Relaxed point defects in MgBeTe2 (I-42d)

Each is one defect in a periodic cell, named by the atoms that it adds and removes. Nearby atoms may have rearranged, and its site needn't be the most stable one. Unless it was free, the lattice is the bulk crystal's, which may come from another functional.

One Te vacancy (Be12Mg12Te23, charge +2), relaxed in r2SCAN:
47
Lattice="3.0737 -9.2211 -5.8726 3.0737 9.2211 -5.8726 9.2211 -3.0737 5.8726" pbc="T T T"
Mg 6.17 -3.103 -8.877
Be 9.512 -0.408 -8.413
Mg 5.786 3.414 -8.43
Te 4.58 -4.866 -7.362
Te 7.657 -1.334 -7.304
Te 4.625 1.222 -7.344
Be 6.459 -5.744 -6.253
Mg 3.088 -3.013 -5.884
Be 6.15 6.129 -5.853
Mg 9.25 -3.125 -5.811
Be 6.171 0.013 -5.833
Be 12.297 -0.01 -5.836
Mg 9.226 3.065 -5.822
Te 7.389 -4.66 -4.363
Te 13.518 -4.653 -4.359
Te 4.887 -1.518 -4.407
Te 11.035 -1.533 -4.397
Te 7.443 1.525 -4.398
Te 4.896 4.579 -4.439
Mg 9.26 -6.193 -2.961
Be 6.144 -3.03 -2.958
Mg 3.071 0.03 -2.985
Be 6.196 3.077 -2.972
Be 12.258 -3.072 -2.937
Mg 9.241 0.004 -2.917
Te 10.749 -10.453 -1.477
Te 10.727 -4.345 -1.487
Te 1.599 -1.81 -1.495
Te 7.676 -1.799 -1.481
Te 4.63 1.812 -1.515
Te 10.79 1.817 -1.47
Te 7.697 4.354 -1.481
Te 7.692 -7.946 -1.438
Te 4.673 -4.316 -1.436
Mg 11.92 5.809 -0.369
Be 9.197 -3.078 -0.023
Mg 6.176 0.023 -0.014
Mg 12.267 -0.032 0.004
Be 9.216 3.051 -0.021
Te 10.477 -7.629 1.42
Te 10.473 -1.555 1.448
Te 4.299 -1.468 1.436
Te 7.968 1.518 1.448
Te 7.939 -4.582 1.476
Be 9.209 -6.122 2.915
Mg 6.11 -3.042 2.892
Be 9.231 -0.03 2.884

One Te vacancy (Be12Mg12Te23, charge -2), relaxed in r2SCAN:
47
Lattice="3.0737 -9.2211 -5.8726 3.0737 9.2211 -5.8726 9.2211 -3.0737 5.8726" pbc="T T T"
Be 8.809 -0.227 -9.005
Mg 6.121 -2.988 -8.931
Te 4.56 -4.709 -7.471
Te 4.787 1.317 -7.525
Te 7.644 -1.431 -7.208
Mg 3.159 2.984 -6.001
Be 6.084 -0.016 -5.909
Mg 9.19 3.039 -5.912
Mg 9.252 -3.139 -5.768
Be 5.726 -5.959 -5.698
Mg 3.92 -9.119 -5.06
Te 13.602 -4.504 -4.531
Te 7.362 -4.589 -4.364
Te 4.803 -1.499 -4.374
Te 11.034 -1.498 -4.414
Te 7.349 1.531 -4.376
Te 4.844 4.572 -4.432
Mg 3.911 -6.279 -3.816
Be 12.369 -3.047 -2.968
Mg 9.13 -6.165 -2.894
Be 6.116 -3.054 -2.899
Mg 3.015 0.023 -2.871
Mg 9.19 -0.003 -2.947
Be 6.033 3.05 -2.872
Te 7.519 -8.038 -1.594
Te 4.579 -4.455 -1.585
Te 10.73 -4.292 -1.51
Te 10.76 1.779 -1.472
Te 7.665 4.325 -1.472
Te 1.527 -1.773 -1.376
Te 7.624 -1.748 -1.42
Te 10.897 -10.515 -1.339
Te 4.404 1.874 -1.315
Be 9.237 -9.18 -0.076
Be 3.099 -3.165 -0.069
Mg 12.226 -6.111 -0.011
Be 9.202 -3.053 0.004
Be 9.231 3.084 0.008
Mg 6.013 0.04 0.051
Te 10.497 -1.503 1.447
Te 10.533 -7.717 1.475
Te 7.946 -4.634 1.461
Te 4.323 -1.651 1.493
Te 7.894 1.56 1.467
Be 9.265 -6.157 2.941
Mg 6.236 -3.04 3.037
Be 9.169 0.023 2.955

One Te vacancy (Be12Mg12Te23, charge -1, atomic moments summing to 0.4 μB), relaxed in r2SCAN:
47
Lattice="3.0737 -9.2211 -5.8726 3.0737 9.2211 -5.8726 9.2211 -3.0737 5.8726" pbc="T T T"
Mg 6.095 -3.058 -8.872
Be 9.003 -0.162 -8.89
Te 4.778 1.35 -7.526
Te 4.533 -4.786 -7.394
Te 7.632 -1.371 -7.274
Mg 3.145 3.008 -5.985
Be 6.09 0.019 -5.916
Mg 9.187 3.047 -5.904
Be 6.146 6.069 -5.925
Be 5.834 -6.05 -5.762
Mg 9.206 -3.126 -5.81
Mg 3.795 -8.999 -5.214
Te 13.646 -4.511 -4.487
Te 7.323 -4.627 -4.375
Te 4.811 -1.493 -4.406
Te 11.019 -1.517 -4.423
Te 7.36 1.535 -4.376
Te 4.841 4.574 -4.412
Mg 3.69 -6.34 -3.617
Be 12.371 -3.04 -2.973
Mg 9.157 -6.161 -2.924
Be 6.097 -3.052 -2.922
Mg 3.017 0.013 -2.902
Mg 9.2 0 -2.946
Be 6.058 3.059 -2.879
Mg 9.292 6.163 -2.85
Te 7.563 -8.023 -1.574
Te 4.568 -4.441 -1.581
Te 10.734 -4.293 -1.529
Te 7.628 -1.766 -1.451
Te 10.762 1.791 -1.472
Te 7.664 4.331 -1.457
Te 1.525 -1.752 -1.363
Te 10.889 -10.549 -1.347
Te 4.43 1.846 -1.337
Be 9.248 -9.22 -0.054
Mg 12.212 -6.096 -0.013
Be 9.201 -3.057 -0.015
Mg 6.067 0.038 0.032
Be 9.259 3.102 0.009
Te 10.493 -1.511 1.435
Te 10.541 -7.721 1.479
Te 7.95 -4.634 1.45
Te 4.324 -1.611 1.474
Te 7.926 1.562 1.469
Be 9.254 -6.142 2.962
Be 9.168 -0.01 2.952

One Mg vacancy (Be12Mg11Te24, charge -2), relaxed in r2SCAN:
47
Lattice="3.0737 -9.2211 -5.8726 3.0737 9.2211 -5.8726 9.2211 -3.0737 5.8726" pbc="T T T"
Mg 6.079 -3.004 -8.907
Te 4.638 -4.855 -7.358
Te 7.676 -1.266 -7.369
Te 4.615 1.269 -7.365
Mg 3.082 -3.093 -5.871
Mg 9.223 -3.06 -5.902
Be 6.14 -0.007 -5.891
Be 6.121 -6.187 -5.838
Te 4.852 -7.78 -4.533
Te 13.593 -4.53 -4.506
Te 7.432 -4.601 -4.415
Te 4.858 -1.518 -4.387
Te 11.022 -1.531 -4.42
Te 7.425 1.538 -4.413
Te 4.872 4.603 -4.411
Mg 3.145 -6.241 -3.057
Be 6.125 -9.169 -3.009
Be 12.321 -3.136 -2.995
Mg 9.221 -6.151 -2.938
Be 6.141 -3.084 -2.943
Mg 9.236 -0.002 -2.938
Be 6.142 3.076 -2.938
Mg 2.989 -0.064 -2.836
Te 7.683 -7.948 -1.481
Te 4.604 -4.382 -1.501
Te 10.759 -4.35 -1.463
Te 7.682 -1.803 -1.463
Te 4.614 1.791 -1.475
Te 10.754 1.798 -1.46
Te 7.693 4.349 -1.481
Te 10.85 -10.531 -1.365
Te 1.466 -1.775 -1.358
Be 9.274 -9.24 -0.065
Be 3.046 -3.068 -0.065
Mg 6.167 -6.136 -0.013
Be 9.225 -3.085 0.019
Mg 6.129 -0.007 0.028
Mg 12.294 -0.019 -0.002
Be 9.236 3.11 0.055
Te 10.503 -7.693 1.474
Te 7.958 -4.618 1.492
Te 4.362 -1.577 1.478
Te 10.491 -1.542 1.492
Te 7.943 1.53 1.475
Be 9.301 -6.133 2.992
Mg 6.231 -3.004 3.021
Be 9.163 -0.024 2.997

One Be vacancy (Be11Mg12Te24, charge -2), relaxed in r2SCAN:
47
Lattice="3.0737 -9.2211 -5.8726 3.0737 9.2211 -5.8726 9.2211 -3.0737 5.8726" pbc="T T T"
Mg 6.148 -0.007 -11.718
Mg 6.214 -3.014 -8.789
Be 9.243 -0.073 -8.841
Mg 6.077 2.999 -8.762
Te 4.615 -4.85 -7.354
Te 7.718 -1.228 -7.402
Te 4.548 1.246 -7.361
Be 6.141 -6.15 -5.887
Mg 9.142 -3.006 -5.949
Be 12.269 0.012 -5.878
Mg 3.116 3.041 -5.934
Be 6.158 6.107 -5.88
Mg 3.11 -3.042 -5.804
Mg 9.18 3.002 -5.778
Te 4.883 -7.682 -4.414
Te 7.416 -4.616 -4.415
Te 13.547 -4.595 -4.386
Te 4.896 -1.595 -4.376
Te 10.958 -1.512 -4.447
Te 7.386 1.555 -4.361
Te 4.877 4.606 -4.404
Mg 3.139 -0.066 -2.982
Mg 9.171 0.065 -2.968
Mg 9.217 -6.133 -2.942
Be 6.062 -3.117 -2.93
Be 12.257 -2.979 -2.949
Be 6.223 3.09 -2.934
Be 12.3 3.068 -2.926
Mg 9.223 6.143 -2.935
Te 10.764 -10.487 -1.464
Te 7.689 -7.938 -1.488
Te 10.759 -4.35 -1.469
Te 1.543 -1.799 -1.455
Te 7.701 -1.833 -1.49
Te 4.607 1.814 -1.484
Te 4.603 -4.426 -1.439
Te 10.762 1.811 -1.449
Te 7.688 4.39 -1.42
Mg 6.177 0.004 -0.073
Be 9.231 -3.074 -0.002
Be 9.234 3.096 0.004
Te 4.403 -1.545 1.405
Te 10.49 -7.687 1.465
Te 7.957 -4.615 1.472
Te 10.517 -1.543 1.477
Te 7.953 1.533 1.46
Be 9.243 -0.002 2.932

One Be vacancy (Be11Mg12Te24, charge -1, atomic moments summing to 0.6 μB), relaxed in r2SCAN:
47
Lattice="3.0737 -9.2211 -5.8726 3.0737 9.2211 -5.8726 9.2211 -3.0737 5.8726" pbc="T T T"
Mg 6.15 -0.002 -11.738
Mg 6.158 -3.045 -8.821
Mg 6.148 3.031 -8.797
Te 7.684 -1.211 -7.452
Te 4.605 -4.851 -7.351
Te 4.578 1.226 -7.425
Be 6.149 -6.136 -5.9
Mg 9.139 -2.993 -5.903
Mg 3.119 3.021 -5.874
Be 6.156 6.113 -5.875
Mg 3.105 -3.048 -5.801
Mg 9.193 3.011 -5.777
Te 4.896 -7.674 -4.437
Te 7.407 -4.6 -4.417
Te 13.542 -4.605 -4.418
Te 4.893 -1.565 -4.393
Te 10.974 -1.495 -4.416
Te 7.381 1.551 -4.38
Te 4.889 4.601 -4.395
Be 6.176 -9.246 -2.983
Mg 9.214 -6.137 -2.953
Be 12.248 -3.06 -2.967
Mg 3.127 -0.068 -2.959
Be 6.086 -3.092 -2.923
Mg 9.165 0.074 -2.945
Be 6.207 3.079 -2.917
Be 12.301 3.061 -2.912
Te 10.764 -10.483 -1.468
Te 7.689 -7.934 -1.481
Te 10.75 -4.36 -1.468
Te 7.696 -1.823 -1.478
Te 4.608 1.813 -1.481
Te 4.618 -4.402 -1.438
Te 1.542 -1.81 -1.448
Te 10.774 1.791 -1.436
Te 7.677 4.395 -1.428
Mg 6.166 0.006 -0.051
Be 9.21 -9.212 -0.003
Be 9.229 -3.078 0.004
Be 9.218 3.081 0
Te 4.386 -1.55 1.428
Te 10.488 -7.693 1.479
Te 7.964 -4.621 1.477
Te 10.516 -1.557 1.485
Te 7.951 1.532 1.462
Mg 6.159 -3.078 2.938
Be 9.24 0 2.931

One interstitial Te atom (Be12Mg12Te25, charge -2), relaxed in r2SCAN:
49
Lattice="3.0737 -9.2211 -5.8726 3.0737 9.2211 -5.8726 9.2211 -3.0737 5.8726" pbc="T T T"
Mg 6.174 -3.079 -8.858
Be 9.228 -0.027 -8.815
Te 4.725 -4.946 -7.357
Te 7.666 -1.267 -7.361
Te 4.553 1.531 -7.229
Mg 9.184 -3.242 -6.065
Be 6.073 0.045 -5.965
Be 6.137 -6.243 -5.844
Mg 9.292 3.011 -5.772
Te 10.919 -1.632 -4.663
Te 4.864 -1.529 -4.504
Te 7.358 1.504 -4.485
Te 4.823 -7.831 -4.45
Te 7.395 -4.632 -4.415
Te 5.174 4.554 -4.21
Te 13.232 -4.206 -3.631
Mg 9.044 -0.231 -3.29
Mg 3.074 -6.133 -3.043
Be 6.1 -3.076 -2.964
Mg 3.083 0.04 -3.033
Mg 9.167 -6.048 -2.81
Be 6.318 2.975 -2.826
Mg 9.222 6.059 -2.779
Be 11.935 -2.586 -2.659
Te 10.96 1.342 -2.449
Te 1.714 -1.862 -1.593
Te 7.693 -7.974 -1.465
Te 4.679 -4.431 -1.486
Te 7.577 -1.732 -1.477
Te 4.643 1.746 -1.44
Te 10.869 -10.685 -1.347
Te 10.548 -4.114 -1.339
Te 7.863 4.149 -1.287
Mg 12.417 -5.985 -0.381
Be 9.288 -9.274 -0.066
Mg 12.244 0.317 -0.066
Be 3.18 -3.149 0.02
Be 9.054 -2.931 0.109
Mg 6.172 0.056 0.114
Mg 12.158 5.622 0.205
Te 11.426 2.822 0.369
Be 9.175 3.373 0.721
Te 10.733 -7.63 1.126
Te 10.491 -1.42 1.432
Te 7.948 -4.558 1.513
Te 4.43 -1.579 1.536
Te 7.89 1.536 1.744
Be 9.412 -6.236 2.658
Be 9.251 -0.082 3.056

One interstitial Te atom (Be12Mg12Te25, charge -1, atomic moments summing to 0.6 μB), loosely relaxed in r2SCAN:
49
Lattice="3.0737 -9.2211 -5.8726 3.0737 9.2211 -5.8726 9.2211 -3.0737 5.8726" pbc="T T T"
Mg 6.129 -3.078 -8.961
Be 9.205 -0.032 -8.83
Te 4.721 -4.923 -7.407
Te 7.649 -1.292 -7.386
Te 4.621 1.453 -7.181
Mg 9.158 -3.163 -5.979
Be 6.125 -6.22 -5.86
Be 6.157 0.015 -5.914
Mg 9.256 3.046 -5.835
Mg 3.116 3.266 -5.728
Te 10.922 -1.566 -4.553
Te 4.813 -7.82 -4.471
Te 4.895 -1.522 -4.467
Te 7.384 -4.634 -4.401
Te 7.417 1.537 -4.417
Te 5.13 4.602 -4.254
Te 13.277 -4.238 -3.781
Mg 9.07 -0.14 -3.089
Mg 3.062 -6.159 -3.037
Be 6.11 -3.079 -2.955
Mg 3.103 0.05 -3.024
Mg 9.135 -6.056 -2.785
Be 6.271 3.019 -2.831
Mg 9.219 6.068 -2.832
Be 12.03 -2.633 -2.638
Te 11.281 1.2 -2.344
Te 1.716 -1.838 -1.587
Te 7.654 -7.986 -1.456
Te 4.647 -4.416 -1.502
Te 4.635 1.774 -1.45
Te 10.821 -10.657 -1.385
Te 10.605 -4.15 -1.351
Te 7.589 -1.769 -1.429
Te 7.779 4.242 -1.309
Mg 12.461 -5.987 -0.34
Be 9.266 -9.263 -0.067
Be 3.175 -3.119 -0.008
Be 9.087 -2.995 0.116
Mg 6.138 0.049 0.094
Mg 12.153 5.706 0.095
Te 11.207 2.757 0.161
Be 9.011 3.369 0.652
Te 10.76 -7.638 1.095
Te 7.951 -4.627 1.524
Te 4.41 -1.577 1.516
Te 10.455 -1.454 1.47
Te 7.825 1.538 1.733
Be 9.519 -6.199 2.648
Be 9.215 -0.053 3.046

One interstitial Mg atom (Be12Mg13Te24, charge +1, atomic moments summing to 0.3 μB), loosely relaxed in r2SCAN:
49
Lattice="3.0737 -9.2211 -5.8726 3.0737 9.2211 -5.8726 9.2211 -3.0737 5.8726" pbc="T T T"
Mg 6.279 -3.057 -8.743
Te 4.684 1.226 -7.395
Te 4.571 -4.877 -7.27
Te 7.748 -1.251 -7.303
Mg 3.221 3.028 -5.966
Be 6.171 -6.181 -5.851
Be 6.181 -0.005 -5.864
Mg 9.242 -3.077 -5.826
Mg 3.049 -3.033 -5.822
Be 12.278 0.014 -5.85
Mg 3.106 9.191 -5.85
Te 4.903 -7.7 -4.399
Te 7.411 -4.608 -4.405
Te 13.55 -4.625 -4.387
Te 4.886 -1.508 -4.405
Te 11.036 -1.532 -4.38
Te 7.441 1.535 -4.419
Te 4.961 4.599 -4.425
Mg 3.11 -6.131 -2.971
Mg 9.191 -0.027 -2.969
Be 6.179 3.046 -2.966
Be 6.185 -9.214 -2.932
Mg 9.186 -6.083 -2.871
Be 6.135 -3.068 -2.949
Be 12.287 -3.062 -2.932
Mg 3.087 0.012 -2.923
Te 7.698 -7.942 -1.457
Te 4.617 -4.332 -1.487
Te 10.771 -4.31 -1.45
Te 1.544 -1.805 -1.48
Te 7.68 -1.809 -1.48
Te 4.622 1.831 -1.478
Te 10.742 1.792 -1.518
Te 7.66 4.374 -1.504
Te 10.712 -10.553 -1.406
Mg 6.096 -0.045 -0.063
Be 9.131 3.146 -0.094
Mg 6.146 -6.128 -0.009
Be 3.109 -3.062 -0.023
Be 9.193 -3.07 -0.024
Te 10.486 -7.679 1.475
Te 7.956 -4.598 1.457
Te 4.35 -1.526 1.465
Te 10.486 -1.516 1.464
Te 7.853 1.534 1.469
Mg 10.623 1.519 1.477
Be 9.238 -6.117 2.904
Mg 6.143 -3.076 2.894
Be 9.107 -0.094 3.049

Te in place of one Mg atom (Be12Mg11Te25, charge +2), loosely relaxed in r2SCAN:
48
Lattice="3.0737 -9.2211 -5.8726 3.0737 9.2211 -5.8726 9.2211 -3.0737 5.8726" pbc="T T T"
Mg 6.225 -3.131 -8.764
Be 9.251 -0.069 -8.768
Mg 6.064 3.118 -8.74
Te 4.599 -4.871 -7.34
Te 7.683 -1.27 -7.336
Te 4.605 1.256 -7.335
Be 6.191 -6.098 -5.954
Mg 3.074 -3.053 -5.873
Mg 9.201 -3.091 -5.869
Be 6.149 -0.002 -5.872
Mg 9.21 3.071 -5.853
Be 12.214 0.043 -5.807
Be 6.205 6.09 -5.799
Te 7.391 -4.628 -4.382
Te 4.892 -1.546 -4.417
Te 11.004 -1.547 -4.407
Te 7.416 1.529 -4.413
Te 4.885 4.583 -4.414
Te 4.971 -7.567 -4.31
Te 13.451 -4.739 -4.3
Mg 3.144 0.064 -3.007
Be 12.238 3.045 -2.978
Be 6.158 3.056 -2.955
Mg 9.17 6.093 -2.988
Mg 9.226 -6.126 -2.938
Be 6.141 -3.059 -2.935
Be 12.251 -3.017 -2.899
Mg 9.201 -0.004 -2.942
Te 10.601 -10.327 -1.582
Te 1.695 -1.933 -1.567
Te 7.678 -7.936 -1.489
Te 4.61 -4.339 -1.475
Te 10.753 -4.339 -1.466
Te 7.683 -1.808 -1.473
Te 4.63 1.812 -1.468
Te 10.765 1.795 -1.482
Te 7.663 4.34 -1.475
Be 9.191 3.032 -0.101
Be 9.21 -3.062 -0.012
Mg 6.17 0.005 -0.023
Mg 12.283 -0.012 -0.001
Te 10.484 -7.675 1.456
Te 7.958 -4.601 1.461
Te 4.349 -1.521 1.454
Te 10.476 -1.54 1.474
Te 7.962 1.567 1.467
Be 9.274 0.045 2.887
Te 9.222 -3.081 5.843

Te in place of one Mg atom (Be12Mg11Te25, charge +1, atomic moments summing to 0.6 μB), loosely relaxed in r2SCAN:
48
Lattice="3.0737 -9.2211 -5.8726 3.0737 9.2211 -5.8726 9.2211 -3.0737 5.8726" pbc="T T T"
Mg 6.237 -3.111 -8.768
Mg 6.141 3.062 -8.813
Te 4.622 -4.859 -7.339
Te 7.692 -1.244 -7.349
Te 4.617 1.275 -7.335
Be 6.181 -6.126 -5.899
Mg 3.084 -3.056 -5.864
Mg 9.219 -3.058 -5.886
Be 6.155 0.002 -5.872
Mg 3.069 3.065 -5.863
Be 12.199 0.101 -5.824
Mg 9.227 3.091 -5.829
Be 6.24 6.067 -5.818
Te 4.944 -7.623 -4.392
Te 7.421 -4.587 -4.411
Te 4.895 -1.532 -4.408
Te 11.014 -1.518 -4.407
Te 7.426 1.533 -4.398
Te 4.899 4.58 -4.407
Te 13.405 -4.761 -4.254
Be 6.152 -9.228 -2.955
Mg 3.134 0.047 -2.956
Mg 9.211 -6.113 -2.94
Be 6.159 -3.065 -2.936
Be 12.246 -3.001 -2.883
Mg 9.214 0.007 -2.918
Be 12.314 3.039 -2.946
Be 6.169 3.061 -2.938
Te 10.563 -10.23 -1.588
Te 1.755 -1.975 -1.562
Te 7.643 -7.895 -1.489
Te 4.646 -4.375 -1.482
Te 7.691 -1.807 -1.458
Te 4.64 1.818 -1.458
Te 10.773 1.812 -1.458
Te 7.689 4.358 -1.473
Te 10.751 -4.331 -1.45
Te 11.958 5.878 -0.323
Be 9.165 3.025 -0.051
Be 9.214 -3.061 0.02
Mg 6.137 -0.023 -0.009
Te 10.498 -7.684 1.464
Te 7.987 -4.604 1.502
Te 4.349 -1.548 1.47
Te 10.488 -1.534 1.503
Te 7.922 1.543 1.458
Mg 6.152 -3.08 2.925
Be 9.261 0.069 2.903

Te in place of one Be atom (Be11Mg12Te25, charge +2), loosely relaxed in r2SCAN:
48
Lattice="3.0737 -9.2211 -5.8726 3.0737 9.2211 -5.8726 9.2211 -3.0737 5.8726" pbc="T T T"
Mg 6.038 -3.184 -8.956
Te 7.889 -1.495 -7.668
Te 4.409 1.513 -7.663
Te 4.611 -4.882 -7.334
Be 6.153 -6.134 -5.878
Mg 15.335 -3.072 -5.88
Te 6.125 -0.019 -5.877
Be 6.145 6.145 -5.865
Mg 9.219 -3.153 -5.831
Te 4.903 -7.703 -4.461
Te 10.953 -1.508 -4.477
Te 7.396 -4.613 -4.384
Te 13.524 -4.593 -4.424
Te 4.916 4.573 -4.423
Te 4.621 -1.775 -4.087
Te 7.65 1.731 -4.116
Be 6.264 -9.167 -3.072
Mg 3.178 -6.043 -3.112
Be 12.163 -3.112 -3.061
Mg 9.236 -6.144 -2.952
Be 12.296 3.07 -2.917
Be 6.198 -3.185 -2.813
Mg 9.317 -0.097 -2.777
Mg 2.959 0.086 -2.772
Be 6.109 3.166 -2.829
Te 10.759 -10.475 -1.467
Te 7.685 -7.955 -1.503
Te 10.753 -4.317 -1.476
Te 4.594 -4.405 -1.409
Te 1.509 -1.833 -1.414
Te 7.683 -1.842 -1.422
Te 4.63 1.833 -1.438
Te 10.769 1.824 -1.427
Te 7.722 4.365 -1.442
Mg 12.203 -6.205 -0.081
Be 9.208 -9.222 -0.044
Mg 6.273 -6.109 -0.025
Be 9.242 -3.079 0.028
Mg 6.185 0.022 -0.002
Be 9.209 3.056 0.013
Mg 12.251 0.044 0.063
Te 10.435 -7.68 1.445
Te 4.397 -1.562 1.42
Te 7.995 -4.597 1.499
Te 10.499 -1.535 1.485
Te 7.962 1.538 1.48
Mg 6.18 -3.062 2.941
Be 9.216 0.001 2.939

Te in place of one Be atom (Be11Mg12Te25, charge +3, atomic moments summing to 0.6 μB), loosely relaxed in r2SCAN:
48
Lattice="3.0737 -9.2211 -5.8726 3.0737 9.2211 -5.8726 9.2211 -3.0737 5.8726" pbc="T T T"
Mg 6.012 -3.192 -8.958
Te 7.883 -1.463 -7.661
Te 4.44 1.464 -7.652
Te 4.61 -4.88 -7.325
Be 6.159 -6.114 -5.873
Te 6.125 -0.027 -5.872
Be 6.127 6.143 -5.865
Mg 9.251 -3.173 -5.832
Te 4.907 -7.695 -4.479
Te 13.537 -4.605 -4.459
Te 10.995 -1.526 -4.451
Te 7.409 -4.596 -4.382
Te 4.894 4.575 -4.425
Te 4.631 -1.749 -4.075
Te 7.622 1.731 -4.121
Be 6.256 -9.109 -3.059
Mg 3.203 -6.045 -3.12
Be 12.185 -3.177 -3.057
Mg 9.243 -6.139 -2.948
Be 12.292 3.069 -2.939
Be 6.232 -3.169 -2.811
Mg 9.309 -0.124 -2.776
Mg 2.943 0.131 -2.758
Be 6.063 3.16 -2.832
Te 10.763 -10.47 -1.475
Te 7.694 -7.949 -1.489
Te 10.76 -4.325 -1.463
Te 10.759 1.822 -1.461
Te 7.736 4.338 -1.481
Te 4.586 -4.375 -1.429
Te 1.516 -1.848 -1.442
Te 7.668 -1.826 -1.39
Te 4.631 1.833 -1.413
Mg 12.193 -6.223 -0.075
Be 9.223 -9.232 -0.045
Mg 6.279 -6.084 -0.05
Be 9.246 -3.076 0.028
Mg 6.166 0.027 0.048
Be 9.208 3.038 -0.001
Mg 12.226 0.045 0.056
Te 10.433 -7.705 1.465
Te 7.998 -4.598 1.488
Te 4.344 -1.575 1.464
Te 10.489 -1.527 1.48
Te 7.964 1.545 1.485
Mg 6.198 -3.059 2.934
Be 9.216 0.012 2.94
Mg 9.197 -3.067 5.838

Te in place of one Be atom (Be11Mg12Te25, charge +1, atomic moments summing to 0.6 μB), loosely relaxed in r2SCAN:
48
Lattice="3.0737 -9.2211 -5.8726 3.0737 9.2211 -5.8726 9.2211 -3.0737 5.8726" pbc="T T T"
Mg 6.119 -3.107 -8.909
Te 4.369 1.573 -7.783
Te 7.734 -1.311 -7.547
Te 4.652 -4.894 -7.379
Be 6.186 -6.154 -5.909
Mg 15.341 -3.077 -5.861
Mg 9.111 -3.047 -5.912
Mg 3.067 3.111 -5.854
Be 6.153 6.116 -5.84
Te 5.695 0.318 -5.538
Te 4.926 -7.696 -4.485
Te 10.927 -1.514 -4.534
Te 7.426 -4.635 -4.404
Te 13.529 -4.609 -4.423
Te 4.923 4.556 -4.394
Te 4.598 -1.921 -4.077
Te 7.727 1.725 -4.082
Mg 3.193 -6.034 -3.141
Be 12.157 -3.087 -3.112
Be 6.207 -9.204 -3.03
Mg 9.273 -6.151 -2.985
Be 12.31 3.064 -2.917
Be 6.199 -3.263 -2.801
Mg 9.337 -0.128 -2.781
Mg 3.01 0 -2.798
Be 6.194 3.162 -2.821
Te 10.786 -10.484 -1.481
Te 7.716 -7.955 -1.541
Te 10.772 -4.314 -1.5
Te 4.665 1.799 -1.471
Te 4.613 -4.466 -1.365
Te 1.504 -1.85 -1.383
Te 7.681 -1.872 -1.428
Te 10.767 1.829 -1.434
Te 7.691 4.421 -1.383
Be 9.215 -9.223 -0.063
Mg 12.226 -6.226 -0.136
Mg 6.309 -6.162 -0.004
Be 9.256 -3.091 0.023
Mg 6.176 -0.012 0.001
Be 9.208 3.074 0
Te 10.445 -7.665 1.407
Te 4.384 -1.564 1.441
Te 8.006 -4.595 1.509
Te 10.549 -1.566 1.467
Te 7.985 1.508 1.453
Be 9.258 -0.023 2.913
Mg 6.169 -3.072 2.952

Mg in place of one Te atom (Be12Mg13Te23, charge +4), relaxed in r2SCAN:
48
Lattice="3.0737 -9.2211 -5.8726 3.0737 9.2211 -5.8726 9.2211 -3.0737 5.8726" pbc="T T T"
Mg 6.1 -3.075 -8.899
Mg 5.703 3.449 -8.45
Be 9.435 -0.445 -8.348
Te 4.484 -4.843 -7.408
Te 7.595 -1.367 -7.26
Te 4.62 1.252 -7.331
Be 6.352 -5.741 -6.36
Be 6.017 6.154 -5.903
Mg 3.089 -3.069 -5.784
Mg 9.207 -3.136 -5.797
Be 6.122 0.02 -5.816
Be 12.261 -0.033 -5.836
Mg 9.096 3.126 -5.777
Mg 7.744 -7.696 -4.43
Te 7.297 -4.794 -4.368
Te 4.873 -1.529 -4.37
Te 10.997 -1.54 -4.409
Te 7.379 1.515 -4.363
Te 4.843 4.604 -4.429
Te 13.401 -4.672 -4.344
Mg 2.928 -0.034 -3.045
Mg 9.247 0.025 -2.956
Be 6.165 3.118 -2.989
Be 6.051 -3.079 -2.933
Be 12.27 -3.016 -2.924
Be 12.153 3.098 -2.934
Mg 9.407 -5.992 -2.706
Te 7.786 -1.963 -1.625
Te 10.67 -10.449 -1.472
Te 7.598 -7.88 -1.465
Te 1.476 -1.801 -1.505
Te 4.542 1.74 -1.524
Te 7.617 4.381 -1.498
Te 4.579 -4.278 -1.416
Te 10.685 1.817 -1.424
Te 10.853 -4.255 -1.326
Mg 6.313 -0.188 -0.305
Mg 11.803 5.799 -0.344
Be 9.189 -3.089 0.047
Mg 12.222 -0.02 0.004
Be 9.094 3.081 -0.034
Te 10.355 -7.606 1.417
Te 4.217 -1.37 1.389
Te 7.73 1.517 1.425
Te 7.862 -4.561 1.481
Te 10.385 -1.489 1.462
Mg 6.053 -3.013 2.897
Be 9.1 -0.029 2.898

Mg in place of one Te atom (Be12Mg13Te23, charge -2), loosely relaxed in r2SCAN:
48
Lattice="3.0737 -9.2211 -5.8726 3.0737 9.2211 -5.8726 9.2211 -3.0737 5.8726" pbc="T T T"
Mg 6.094 0.311 -11.422
Mg 6.157 -3.02 -8.898
Mg 6.776 2.073 -8.902
Be 8.867 0.477 -8.163
Te 4.638 -4.823 -7.425
Te 4.615 1.162 -7.311
Te 7.637 -1.374 -7.174
Be 6.275 -6.111 -6.081
Mg 3.048 -3.173 -5.809
Mg 9.287 -3.115 -5.794
Be 6.068 -0.092 -5.784
Mg 5.657 -8.055 -4.755
Te 13.488 -4.65 -4.463
Te 7.491 1.511 -4.496
Te 4.888 4.639 -4.513
Te 7.431 -4.618 -4.43
Te 11.094 -1.574 -4.354
Te 4.783 -1.559 -4.312
Be 6.261 3.121 -3.126
Mg 9.224 -0.04 -2.968
Mg 9.141 -6.196 -2.944
Be 12.284 -3.184 -2.891
Be 6.098 -3.142 -2.943
Mg 2.997 0.065 -2.866
Te 4.736 1.922 -1.685
Te 4.533 -4.459 -1.597
Te 7.714 4.419 -1.58
Te 10.763 -10.463 -1.545
Te 7.646 -1.824 -1.491
Te 10.731 1.795 -1.511
Te 10.718 -4.43 -1.441
Te 1.404 -1.708 -1.441
Te 7.84 -7.992 -1.274
Be 3.032 -3.055 -0.171
Mg 6.153 -6.121 -0.13
Mg 6.057 0.032 -0.101
Mg 12.321 -0.013 -0.084
Be 9.167 3.079 -0.072
Be 9.192 -3.092 -0.018
Be 9.404 -9.231 0.131
Te 7.906 -4.597 1.443
Te 10.476 -1.505 1.413
Te 4.158 -1.397 1.353
Te 7.869 1.546 1.395
Te 10.646 -7.797 1.655
Mg 6.095 -2.917 2.809
Be 9.256 -6.163 2.89
Be 9.21 0.051 2.884
